Relaxed structures: P21/c MoO2(10-1) on Pnma SnSe(100)

4 cells of MoO2(10-1) on 6 of SnSe(100), with [010] along [012]; the film is strained by +3.7% and +1.1% in the plane and −3.5% along its normal. The learned potential PET-MAD placed the film on the substrate, for up to three pairs of terminations. DFT then relaxed up to 6 Å on each side of the interface, with the rest of the substrate held and the rest of the film rigid, and the same atoms of each slab alone.

The interface (40 Mo, 80 O, 48 Se and 48 Sn atoms), relaxed in r2SCAN+rVV10:
216
Lattice="4.1122 9.2161 0 -12.3366 0 0 0 0 50.4" pbc="T T F"
Sn -9.268 4.126 7.654
Sn -5.156 4.126 7.654
Sn -1.044 4.126 7.654
Sn -5.156 8.734 7.654
Sn -1.044 8.734 7.654
Sn 3.068 8.734 7.654
Se -7.212 2.27 7.959
Se -3.1 2.27 7.959
Se 1.012 2.27 7.959
Se -7.212 6.878 7.959
Se -3.1 6.878 7.959
Se 1.012 6.878 7.959
Se -9.27 4.575 10.356
Se -5.158 4.575 10.356
Se -1.045 4.575 10.356
Se -5.158 9.184 10.356
Se -1.045 9.184 10.356
Se 3.067 9.184 10.356
Sn -11.327 1.81 10.658
Sn -7.215 1.81 10.658
Sn -3.103 1.81 10.658
Sn -7.215 6.418 10.658
Sn -3.103 6.418 10.658
Sn 1.01 6.418 10.658
Sn -9.252 2.869 13.418
Sn -5.14 2.869 13.418
Sn -1.028 2.869 13.418
Sn -5.14 7.477 13.418
Sn -1.028 7.477 13.418
Sn 3.084 7.477 13.418
Se -11.309 0.089 13.753
Se -7.196 0.089 13.753
Se -3.084 0.089 13.753
Se -7.196 4.697 13.753
Se -3.084 4.697 13.753
Se 1.028 4.697 13.753
Se -9.252 2.393 16.143
Se -5.14 2.393 16.143
Se -1.028 2.393 16.143
Se -5.14 7.001 16.143
Se -1.028 7.001 16.143
Se 3.084 7.001 16.143
Sn -11.309 0.565 16.478
Sn -7.196 0.565 16.478
Sn -3.084 0.565 16.478
Sn -7.196 5.173 16.478
Sn -3.084 5.173 16.478
Sn 1.028 5.173 16.478
Sn -9.252 4.043 19.161
Sn -5.14 4.043 19.161
Sn -1.028 4.043 19.161
Sn -5.14 8.651 19.161
Sn -1.028 8.651 19.161
Sn 3.084 8.651 19.161
Se -11.309 2.216 19.496
Se -7.196 2.216 19.496
Se -3.084 2.216 19.496
Se -7.196 6.824 19.496
Se -3.084 6.824 19.496
Se 1.028 6.824 19.496
Se -9.252 4.519 21.886
Se -5.14 4.519 21.886
Se -1.028 4.519 21.886
Se -5.14 9.128 21.886
Se -1.028 9.128 21.886
Se 3.084 9.128 21.886
Sn -11.309 1.739 22.221
Sn -7.196 1.739 22.221
Sn -3.084 1.739 22.221
Sn -7.196 6.347 22.221
Sn -3.084 6.347 22.221
Sn 1.028 6.347 22.221
Sn -9.252 2.818 24.9
Sn -5.149 7.439 24.933
Sn -5.111 2.817 24.978
Sn -1.063 2.808 25.042
Sn -1.032 7.424 25.022
Sn 3.077 7.401 24.957
Se -3.073 0.041 25.153
Se -7.199 0.067 25.225
Se -3.078 4.682 25.22
Se 1.003 4.658 25.158
Se -11.338 0.05 25.269
Se -7.179 4.638 25.292
Se -9.292 2.414 27.568
Se -5.156 7.028 27.603
Se -5.105 2.341 27.664
Se 3.07 6.942 27.661
Se -1.013 7.03 27.748
Se -1.033 2.4 27.782
Sn -3.084 0.46 27.926
Sn -7.207 0.567 27.926
Sn 1.014 5.022 27.883
Sn -11.309 0.506 27.977
Sn -7.181 5.168 27.985
Sn -3.093 5.197 27.987
O -6.176 1.517 30.546
O 1.044 3.834 30.536
O -4.088 6.115 30.53
O -6.767 7.339 30.542
O 3.101 8.501 30.545
O -3.642 0.485 30.551
O -8.787 2.778 30.588
O -1.605 5.076 30.554
Mo -7.573 1.907 31.828
Mo -0.381 4.202 31.807
Mo -5.525 6.512 31.799
Mo 1.685 8.823 31.814
Mo -5.008 0.813 31.929
Mo -10.148 3.119 31.937
Mo -2.944 5.417 31.934
Mo -8.088 7.725 31.923
O -9.328 1.431 32.637
O -2.139 3.722 32.618
O -7.269 6.035 32.625
O 2.458 7.183 32.645
O -0.083 8.331 32.604
O -6.793 0.272 32.665
O 0.397 2.57 32.652
O -4.74 4.886 32.66
O -1.854 0.902 32.973
O -6.986 3.216 32.97
O 0.202 5.506 32.963
O -4.934 7.818 32.952
O -4.414 2.165 33.087
O -9.552 4.476 33.087
O -2.355 6.774 33.083
O -7.491 9.078 33.08
Mo -9.749 0.105 34.108
Mo -2.553 2.413 34.111
Mo -7.693 4.722 34.11
Mo -0.496 7.021 34.104
Mo -0.311 1.37 34.2
Mo -5.452 3.68 34.202
Mo 1.741 5.978 34.196
Mo -3.399 8.28 34.197
O -10.777 1.633 35.067
O -3.578 3.941 35.065
O -8.722 6.246 35.065
O -1.523 8.548 35.063
O -8.205 0.616 35.227
O -1.006 2.923 35.225
O -6.149 5.229 35.23
O 1.048 7.534 35.22
O -8.443 3.472 35.349
O -1.246 5.777 35.348
O -6.389 8.074 35.346
O -3.303 1.169 35.352
O -5.992 2.256 35.467
O 1.204 4.559 35.465
O -3.938 6.859 35.465
O 3.261 9.167 35.467
Mo -4.937 0.667 36.383
Mo -10.077 2.971 36.383
Mo -2.881 5.275 36.383
Mo -8.021 7.579 36.383
Mo -7.773 2.038 36.551
Mo -0.577 4.342 36.551
Mo -5.717 6.646 36.551
Mo 1.479 8.95 36.551
O -6.712 0.468 37.462
O 0.485 2.772 37.462
O -4.655 5.076 37.462
O 2.541 7.38 37.462
O -9.39 1.57 37.623
O -2.193 3.874 37.623
O -7.334 6.178 37.623
O -0.137 8.482 37.623
O -4.466 2.09 37.689
O -9.606 4.394 37.689
O -2.41 6.698 37.689
O -7.55 9.002 37.689
O -1.924 1.094 37.844
O -7.065 3.398 37.844
O 0.132 5.702 37.844
O -5.009 8.006 37.844
Mo -0.061 1.339 38.714
Mo -5.201 3.643 38.714
Mo 1.995 5.947 38.714
Mo -3.145 8.251 38.714
Mo -10.143 0.272 38.834
Mo -2.947 2.576 38.834
Mo -8.087 4.88 38.834
Mo -0.891 7.184 38.834
O -8.258 0.511 39.841
O -1.062 2.815 39.841
O -6.202 5.119 39.841
O 0.994 7.423 39.841
O -10.9 1.762 39.985
O -3.703 4.066 39.985
O -8.844 6.37 39.985
O -1.647 8.674 39.985
O -0.792 0.067 40.109
O -5.932 2.37 40.109
O 1.264 4.675 40.109
O -3.876 6.979 40.109
O -3.421 1.201 40.269
O -8.561 3.505 40.269
O -1.365 5.809 40.269
O -6.505 8.113 40.269
Mo -7.656 1.843 41.014
Mo -0.459 4.147 41.014
Mo -5.6 6.451 41.014
Mo 1.597 8.755 41.014
Mo -5.242 0.82 41.152
Mo -10.382 3.124 41.152
Mo -3.186 5.428 41.152
Mo -8.326 7.732 41.152
O -9.165 2.045 42.192
O -1.969 4.349 42.192
O -7.109 6.653 42.192
O 0.087 8.957 42.192
O -6.493 1.373 42.464
O 0.704 3.677 42.464
O -4.437 5.981 42.464
O 2.76 8.286 42.464

The strained slab of P21/c MoO2(10-1) alone (40 Mo and 80 O atoms), relaxed in r2SCAN+rVV10:
120
Lattice="4.1122 9.2161 0 -12.3366 0 0 0 0 25.6" pbc="T T F"
O -3.653 0.483 6.916
O -6.178 1.509 6.88
O -8.791 2.79 6.919
O 1.02 3.813 6.88
O -1.595 5.092 6.917
O -4.124 6.112 6.879
O -6.731 7.408 6.923
O 3.076 8.421 6.88
Mo -7.584 1.888 8.128
Mo -0.388 4.192 8.128
Mo -5.526 6.496 8.127
Mo 1.666 8.801 8.129
Mo -5.026 0.794 8.263
Mo -10.167 3.1 8.264
Mo -2.97 5.402 8.263
Mo -8.114 7.71 8.264
O -7.285 6.019 8.95
O -6.817 0.25 8.987
O -9.341 1.409 8.951
O 0.378 2.554 8.988
O -2.144 3.714 8.953
O -4.761 4.857 8.988
O 2.432 7.162 8.987
O -0.089 8.321 8.953
O -1.871 0.879 9.304
O -7.011 3.183 9.303
O 0.185 5.486 9.304
O -4.955 7.789 9.305
O -4.429 2.148 9.42
O -9.569 4.452 9.42
O -2.373 6.756 9.42
O -7.514 9.06 9.421
Mo -9.767 0.094 10.435
Mo -2.571 2.398 10.436
Mo -7.71 4.703 10.435
Mo -0.515 7.006 10.436
Mo -0.332 1.36 10.528
Mo -5.471 3.664 10.527
Mo 1.724 5.968 10.528
Mo -3.415 8.272 10.527
O -10.791 1.621 11.398
O -3.595 3.925 11.399
O -8.735 6.229 11.398
O -1.539 8.533 11.399
O -8.22 0.604 11.556
O -1.024 2.908 11.557
O -6.164 5.212 11.556
O 1.032 7.516 11.557
O -3.316 1.156 11.683
O -8.456 3.46 11.683
O -1.26 5.764 11.683
O -6.4 8.068 11.683
O -6.004 2.243 11.803
O 1.192 4.547 11.803
O -3.948 6.852 11.803
O 3.248 9.156 11.803
Mo -4.952 0.653 12.713
Mo -10.092 2.957 12.713
Mo -2.896 5.261 12.713
Mo -8.036 7.565 12.713
Mo -7.789 2.024 12.881
Mo -0.592 4.328 12.881
Mo -5.733 6.632 12.881
Mo 1.464 8.936 12.881
O -6.727 0.454 13.792
O 0.469 2.758 13.792
O -4.671 5.062 13.792
O 2.525 7.366 13.792
O -9.405 1.556 13.953
O -4.482 2.076 14.019
O -2.209 3.86 13.953
O -9.622 4.38 14.019
O -7.349 6.164 13.953
O -2.426 6.684 14.019
O -0.153 8.468 13.953
O -7.566 8.988 14.019
O -1.94 1.08 14.174
O -7.08 3.384 14.174
O 0.116 5.688 14.174
O -5.024 7.992 14.174
Mo -0.076 1.324 15.044
Mo -5.216 3.628 15.044
Mo 1.98 5.933 15.044
Mo -3.16 8.236 15.044
Mo -10.159 0.258 15.164
Mo -2.962 2.562 15.164
Mo -8.103 4.866 15.164
Mo -0.906 7.17 15.164
O -8.274 0.497 16.171
O -1.077 2.801 16.171
O -6.217 5.105 16.171
O 0.979 7.409 16.171
O -10.915 1.748 16.315
O -3.719 4.052 16.315
O -8.859 6.356 16.315
O -1.663 8.66 16.315
O -0.807 0.052 16.439
O -5.947 2.356 16.439
O 1.249 4.66 16.439
O -3.891 6.964 16.439
O -3.436 1.187 16.599
O -8.576 3.491 16.599
O -1.38 5.795 16.599
O -6.52 8.099 16.599
Mo -7.671 1.828 17.344
Mo -0.475 4.133 17.344
Mo -5.615 6.436 17.344
Mo 1.581 8.741 17.344
Mo -5.257 0.805 17.483
Mo -10.398 3.11 17.483
Mo -3.201 5.414 17.483
Mo -8.341 7.718 17.483
O -9.181 2.031 18.522
O -1.985 4.335 18.522
O -7.125 6.639 18.522
O 0.071 8.943 18.522
O -6.508 1.359 18.794
O 0.688 3.663 18.794
O -4.452 5.967 18.794
O 2.744 8.271 18.794
